Relaxed structures from a DFT study of gaseous Ga(NH2); name: amidogallium

They can include metastable forms and fragments. An ion may have rearranged or come apart. Learned potentials proposed many of the starting structures.

The neutral form of Ga(NH2) (1 Ga, 2 H and 1 N atoms, singlet), relaxed in ωB97X-D3(BJ):
4
pbc="F F F"
Ga -1.442 0.642 0.611
N 0.15 -0.067 -0.064
H 1.039 0.414 -0.084
H 0.253 -0.989 -0.463

The cation of Ga(NH2) (1 Ga, 2 H and 1 N atoms, charge +1, doublet), relaxed in ωB97X-D3(BJ):
4
pbc="F F F"
Ga -1.756 0.78 0.77
N 0.241 -0.107 -0.106
H 1.151 0.365 -0.144
H 0.364 -1.037 -0.52
